Relaxed structures: Hf4NiAl

One point defect at a time was put into Hf4NiAl: Ni-on-Al antisite; Ni vacancy; Hf vacancy. The perfect cell has 24 atoms. Its lattice was held, and the atoms relaxed.

Hf4NiAl (P4/mcc), relaxed in r2SCAN+rVV10:
{"group": "P4/mcc", "cell": {"a": 6.577, "c": 5.227}, "sites": [["Al", "2c", 0.5, 0.5, 0.25], ["Hf", "8m", 0.1474, 0.3296, 0], ["Ni", "2a", 0, 0, 0.25]]}

A neutral Ni-on-Al antisite in Hf4NiAl (P4/mcc), 24-atom cell, relaxed in r2SCAN:
{"group": "I422", "cell": {"a": 9.33, "c": 10.493}, "sites": [["Al", "2a", 0, 0, 0], ["Al", "4e", 0, 0, 0.253], ["Hf", "16k", 0.089, 0.2561, 0.3771], ["Hf", "16k", 0.0907, 0.2627, 0.8746], ["Ni", "2b", 0, 0, 0.5], ["Ni", "4c", 0, 0.5, 0], ["Ni", "4d", 0, 0.5, 0.25]]}

A neutral Ni-on-Al antisite in Hf4NiAl (P4/mcc), 24-atom cell, relaxed in PBEsol:
{"group": "I422", "cell": {"a": 9.287, "c": 10.336}, "sites": [["Al", "2a", 0, 0, 0], ["Al", "4e", 0, 0, 0.2543], ["Hf", "16k", 0.0903, 0.2629, 0.874], ["Hf", "16k", 0.0911, 0.2561, 0.3777], ["Ni", "2b", 0, 0, 0.5], ["Ni", "4c", 0, 0.5, 0], ["Ni", "4d", 0, 0.5, 0.25]]}

A neutral Ni-on-Al antisite in Hf4NiAl (P4/mcc), 24-atom cell, relaxed in r2SCAN+rVV10:
{"group": "I422", "cell": {"a": 9.301, "c": 10.455}, "sites": [["Al", "2a", 0, 0, 0], ["Al", "4e", 0, 0, 0.2531], ["Hf", "16k", 0.0892, 0.256, 0.3772], ["Hf", "16k", 0.0908, 0.2626, 0.8745], ["Ni", "2b", 0, 0, 0.5], ["Ni", "4c", 0, 0.5, 0], ["Ni", "4d", 0, 0.5, 0.25]]}

A neutral Ni vacancy in Hf4NiAl (P4/mcc), 24-atom cell, relaxed in r2SCAN:
{"group": "I422", "cell": {"a": 9.33, "c": 10.493}, "sites": [["Al", "4c", 0, 0.5, 0], ["Al", "4d", 0, 0.5, 0.25], ["Hf", "16k", 0.0887, 0.2379, 0.1278], ["Hf", "16k", 0.0942, 0.2408, 0.6244], ["Ni", "2b", 0, 0, 0.5], ["Ni", "4e", 0, 0, 0.2561]]}

A neutral Ni vacancy in Hf4NiAl (P4/mcc), 24-atom cell, relaxed in PBEsol:
{"group": "I422", "cell": {"a": 9.287, "c": 10.336}, "sites": [["Al", "4c", 0, 0.5, 0], ["Al", "4d", 0, 0.5, 0.25], ["Hf", "16k", 0.0887, 0.2368, 0.1264], ["Hf", "16k", 0.0953, 0.2402, 0.6246], ["Ni", "2b", 0, 0, 0.5], ["Ni", "4e", 0, 0, 0.2566]]}

A neutral Ni vacancy in Hf4NiAl (P4/mcc), 24-atom cell, relaxed in r2SCAN+rVV10:
{"group": "I422", "cell": {"a": 9.301, "c": 10.455}, "sites": [["Al", "4c", 0, 0.5, 0], ["Al", "4d", 0, 0.5, 0.25], ["Hf", "16k", 0.0887, 0.2377, 0.1275], ["Hf", "16k", 0.0944, 0.2408, 0.6244], ["Ni", "2b", 0, 0, 0.5], ["Ni", "4e", 0, 0, 0.2562]]}

A neutral Hf vacancy in Hf4NiAl (P4/mcc), 24-atom cell, relaxed in r2SCAN:
23
Lattice="6.5974 0 5.2467 0 6.5974 5.2467 -6.5974 0 5.2467" pbc="T T T"
Ni -0.054 0.141 1.267
Hf 2.065 1.039 2.513
Hf -1.022 2.18 2.789
Hf -2.17 0.99 5.247
Hf 4.408 0.954 5.247
Hf 0.997 2.251 5.247
Hf -1.064 4.434 5.247
Al 3.367 3.287 6.54
Al -3.441 3.383 6.537
Hf -1.022 2.18 7.705
Hf 0.95 4.504 7.687
Hf 2.065 1.039 7.98
Hf -2.126 5.614 7.987
Ni -0.054 0.141 9.226
Al -3.23 3.287 9.2
Al 3.156 3.383 9.203
Ni 0.008 6.547 9.196
Hf -0.345 3.58 10.493
Hf -4.409 5.659 10.493
Hf 2.12 5.732 10.493
Ni 0.008 6.547 11.79
Hf -2.126 5.614 12.999
Hf 0.95 4.504 13.3

A neutral Hf vacancy in Hf4NiAl (P4/mcc), 24-atom cell, relaxed in PBEsol:
23
Lattice="6.5671 0 5.1681 0 6.5671 5.1681 -6.5671 0 5.1681" pbc="T T T"
Ni -0.053 0.146 1.25
Hf 2.063 1.027 2.483
Hf -1.005 2.171 2.752
Hf 4.382 0.949 5.168
Hf -2.179 0.986 5.168
Hf 0.993 2.239 5.168
Hf -1.062 4.416 5.168
Al 3.359 3.282 6.446
Al -3.434 3.365 6.444
Hf -1.005 2.171 7.584
Hf 0.935 4.483 7.57
Hf 2.063 1.027 7.853
Hf -2.129 5.608 7.852
Ni -0.053 0.146 9.086
Al -3.208 3.282 9.059
Al 3.133 3.365 9.061
Ni -0.004 6.511 9.067
Hf -0.272 3.505 10.336
Hf -4.398 5.647 10.336
Hf 2.113 5.709 10.336
Ni -0.004 6.511 11.606
Hf -2.129 5.608 12.82
Hf 0.935 4.483 13.102

A neutral Hf vacancy in Hf4NiAl (P4/mcc), 24-atom cell, relaxed in r2SCAN+rVV10:
23
Lattice="6.5768 0 5.2274 0 6.5768 5.2274 -6.5768 0 5.2274" pbc="T T T"
Ni -0.054 0.146 1.261
Hf 2.059 1.037 2.506
Hf -1.018 2.174 2.781
Hf -2.167 0.985 5.227
Hf 4.391 0.951 5.227
Hf 0.994 2.244 5.227
Hf -1.063 4.42 5.227
Al 3.36 3.28 6.516
Al -3.437 3.371 6.512
Hf -1.018 2.174 7.674
Hf 0.945 4.49 7.657
Hf 2.059 1.037 7.949
Hf -2.121 5.598 7.954
Ni -0.054 0.146 9.193
Al -3.217 3.28 9.166
Al 3.14 3.371 9.17
Ni 0.006 6.523 9.166
Hf -0.319 3.553 10.455
Hf -4.398 5.645 10.455
Hf 2.118 5.716 10.455
Ni 0.006 6.523 11.744
Hf -2.121 5.598 12.956
Hf 0.945 4.49 13.252
